Relaxed surfaces of Ba4Ir3O10 (P21/c)

Miller indices refer to the conventional cell with roughly a = 7.2 Å, b = 13.2 Å, c = 5.8 Å, beta = 113.0°. A slab's termination, or an adsorbate's site, needn't be the most stable one. Unless it was free, the lattice is the bulk crystal's, which may come from another functional.

A (210) slab (32 Ba, 24 Ir and 80 O atoms, net moment 9.7 μB), relaxed in r2SCAN with the first 75 atoms held:
136
Lattice="5.7864 0 0 -2.7899 27.0814 0 0 0 31.5542" pbc="T T F"
O 4.339 2.362 12.261
Ba 0.234 20.509 12.428
O 3.177 20.351 12.531
Ir 3.1 22.394 12.523
O 3.022 24.436 12.516
Ba 0.179 24.278 12.619
O -1.136 15.344 12.786
O 1.571 15.159 12.91
Ba 3.073 7.477 12.985
Ir 0.109 13.733 13.069
O 0.188 7.007 13.207
Ba 3.127 17.646 13.161
O 0.284 17.835 13.176
O 4.153 12.759 13.351
O 1.26 12.179 13.5
Ir 3.002 11.189 13.72
Ba 0.18 3.928 13.893
O 3.081 4.447 13.862
O 1.735 22.217 14.034
O -1.344 22.439 14.054
O 1.757 9.641 14.246
Ir 0.207 16.04 14.15
O 4.465 9.863 14.266
O 0.122 0.552 14.439
Ba 3.023 1.07 14.407
Ir 3.198 20.89 14.58
O -0.847 19.901 14.801
O 2.046 19.321 14.95
O 0.129 14.245 15.125
Ba 3.072 14.433 15.14
O 0.225 25.073 15.094
Ir 0.305 18.347 15.231
Ba 3.127 24.603 15.316
O -1.158 16.921 15.39
O 1.549 16.736 15.514
Ba 0.234 7.802 15.682
O 3.177 7.644 15.785
Ir 3.1 9.686 15.777
O 3.022 11.728 15.769
Ba 0.179 11.57 15.873
O 4.65 2.637 16.04
O 1.571 2.451 16.164
Ba 0.283 21.85 16.238
Ir 0.109 1.025 16.323
Ba 3.127 4.939 16.415
O 0.284 5.127 16.429
O 3.184 21.38 16.46
O 4.153 0.051 16.605
O -1.53 26.553 16.753
Ir 0.212 25.563 16.974
Ba 3.176 18.302 17.147
O 0.291 18.82 17.116
O 1.735 9.509 17.288
O 4.443 9.732 17.308
Ir 0.207 3.332 17.404
O -1.033 24.014 17.5
O 1.675 24.237 17.52
O 3.119 14.925 17.692
Ba 0.233 15.444 17.661
Ir 3.198 8.183 17.834
O 4.94 7.193 18.055
O 2.046 6.613 18.203
O 0.225 12.365 18.348
O 0.129 1.537 18.379
Ba 3.072 1.726 18.393
Ir 0.305 5.639 18.485
O 4.628 4.213 18.644
Ba 3.127 11.895 18.569
O 1.549 4.028 18.768
Ba 3.231 22.176 18.935
O 0.388 22.018 19.038
Ir 0.31 24.06 19.031
O 0.232 26.102 19.023
Ba -2.611 25.944 19.126
O 1.86 17.01 19.293
O -0.079 5.585 7.854
O 0.105 25.813 7.999
Ba 2.997 26.203 8.067
O 2.973 23.554 8.583
Ir 0.591 6.98 8.791
Ba 0.089 23.292 8.829
Ba 3.398 6.061 9.3
O 1.646 0.99 9.496
O 4.417 0.783 9.633
Ba 0.216 3.264 9.834
Ir 0.122 26.501 9.816
O 3.149 3.478 9.939
O -1.577 25.443 10.156
O 1.36 8.032 10.307
O 1.299 24.963 10.3
Ir 2.999 23.877 10.494
Ir 3.027 1.674 10.843
O 4.554 7.742 10.967
O 1.714 22.386 11.015
O -1.305 22.581 11.015
O 0.105 13.175 11.242
Ir 0.26 6.63 11.261
Ba 2.961 13.456 11.289
O 1.894 5.52 11.475
O 4.879 4.995 11.644
Ba 0.082 0.058 11.893
Ba 0.15 10.189 11.939
O 3.003 10.762 11.852
O 0.129 26.993 11.868
O 1.669 2.616 12.047
Ir 3.147 4.019 11.958
O -1.226 16.828 19.434
Ba 0.244 9.224 19.586
Ir 3.107 15.412 19.576
O 3.19 8.582 19.704
Ba 0.343 19.31 19.663
O 3.281 19.452 19.711
O -1.382 13.951 19.936
O 1.516 14.24 19.889
Ba 3.234 5.909 20.257
O 0.305 6.172 20.315
Ir 0.204 12.759 20.276
O -1.069 23.879 20.542
O 1.698 24.079 20.54
O -1.061 11.407 20.647
O 1.608 11.545 20.63
Ir 3.201 17.674 20.709
Ir 0.414 22.585 21.062
O 2.102 21.489 21.272
O -0.793 21.021 21.395
O 3.122 15.858 21.626
Ba 0.276 16.038 21.579
Ir 3.309 19.963 21.747
O 1.829 18.583 21.924
O -1.203 18.397 22.02
Ba 3.135 13.102 22.052
O 0.184 13.436 22.102
Ba 3.329 23.165 22.717
O 0.442 22.901 22.982
Ba 0.434 20.252 23.472
O 3.336 20.608 23.578

A (10-2) slab (32 Ba, 24 Ir and 80 O atoms, net moment 7.6 μB), relaxed in r2SCAN:
136
Lattice="13.1176 0 0 0 13.4359 0 0 0 27.2513" pbc="T T F"
O 7.235 5.315 8.068
O 12.441 12.033 8.068
O 0.339 1.622 8.203
O 6.219 8.34 8.203
O 10.209 4.969 8.388
O 9.467 11.686 8.388
O 2.51 3.578 8.766
O 4.049 10.296 8.766
Ir 13.059 0.012 9.325
Ir 1.991 1.904 9.295
O 4.615 6.442 9.323
Ir 6.618 6.73 9.325
Ir 4.568 8.622 9.295
O 1.944 13.16 9.323
Ba 8.48 0.453 9.396
O 8.479 3.036 9.418
Ba 5.368 3.599 9.353
Ir 8.622 4.964 9.4
Ba 2.068 6.106 9.359
Ba 11.196 7.171 9.396
O 11.197 9.754 9.418
Ba 1.191 10.317 9.353
Ir 11.054 11.682 9.4
Ba 4.491 12.824 9.359
O 11.042 0.327 9.512
Ba 11.506 3.013 9.458
O 8.635 7.045 9.512
Ba 8.17 9.731 9.458
O 3.674 1.695 10.272
O 2.885 8.413 10.272
O 6.976 5.179 10.639
O 12.701 11.897 10.639
O 0.611 1.343 10.669
O 6.232 1.35 10.704
O 12.634 5.141 10.69
O 0.326 8.068 10.704
O 5.948 8.061 10.669
O 7.042 11.859 10.69
O 9.565 4.876 11.156
O 10.111 11.594 11.156
Ir 4.632 1.529 12.024
O 2.025 6.089 11.981
Ir 1.927 8.247 12.024
O 4.534 12.807 11.981
O 4.702 3.498 12.078
Ir 0.025 6.569 12.08
O 1.857 10.216 12.078
Ir 6.534 13.287 12.08
O 8.517 0.345 12.184
O 11.214 2.941 12.23
Ir 11.205 4.926 12.23
Ba 4.815 6.092 12.224
O 11.16 7.063 12.184
O 8.462 9.659 12.23
Ir 8.472 11.644 12.23
Ba 1.743 12.81 12.224
Ba 11.249 0.322 12.312
Ba 8.008 3.103 12.307
Ba 1.416 3.326 12.293
Ba 8.427 7.04 12.312
Ba 11.668 9.821 12.307
Ba 5.143 10.044 12.293
O 3.01 1.482 13.265
O 3.549 8.2 13.265
O 6.051 1.247 13.497
O 12.85 5.114 13.473
O 0.508 7.965 13.497
O 6.827 11.832 13.473
O 0.268 1.292 13.779
O 7.067 5.159 13.754
O 6.291 8.01 13.779
O 12.61 11.877 13.754
O 10.107 4.924 13.987
O 9.569 11.642 13.987
Ba 5.109 3.303 14.944
Ba 1.868 6.084 14.94
Ba 1.449 10.021 14.944
Ba 4.691 12.802 14.94
Ba 8.302 0.314 15.028
Ir 1.913 1.481 15.021
Ba 11.702 3.08 14.958
O 1.903 3.465 15.021
Ba 11.374 7.032 15.028
Ir 4.646 8.199 15.021
Ba 7.974 9.798 14.958
O 4.655 10.183 15.021
O 4.601 6.061 15.067
O 1.958 12.779 15.067
O 8.416 2.909 15.173
Ir 8.485 4.878 15.227
Ir 6.584 6.555 15.171
O 11.261 9.627 15.173
Ir 11.191 11.596 15.227
Ir 13.093 13.273 15.171
O 11.093 0.318 15.27
O 8.584 7.035 15.27
O 3.552 1.531 16.096
O 3.007 8.248 16.096
O 6.885 5.056 16.547
O 12.791 11.774 16.547
O 6.142 1.227 16.612
O 0.483 1.265 16.561
O 12.507 5.063 16.582
O 0.417 7.945 16.612
O 6.075 7.983 16.561
O 7.17 11.781 16.582
O 9.444 4.711 16.979
O 10.233 11.429 16.979
O 2.076 6.08 17.739
O 4.483 12.798 17.739
Ba 1.611 3.394 17.793
O 4.638 3.371 17.833
O 1.921 10.089 17.833
Ba 4.947 10.112 17.793
Ba 11.05 0.3 17.892
Ir 4.495 1.442 17.851
Ba 7.749 2.807 17.898
Ba 4.637 5.954 17.855
Ir 0.059 6.395 17.926
O 11.174 6.683 17.928
Ba 8.627 7.018 17.892
Ir 2.064 8.16 17.851
Ba 11.927 9.525 17.898
Ba 1.922 12.672 17.855
Ir 6.5 13.113 17.926
O 8.503 13.401 17.928
Ir 11.127 4.502 17.957
Ir 8.55 11.22 17.957
O 10.608 2.828 18.486
O 9.068 9.546 18.486
O 2.908 1.438 18.863
O 3.65 8.156 18.863
O 12.778 4.785 19.048
O 6.898 11.502 19.048
O 5.882 1.091 19.183
O 0.677 7.809 19.183
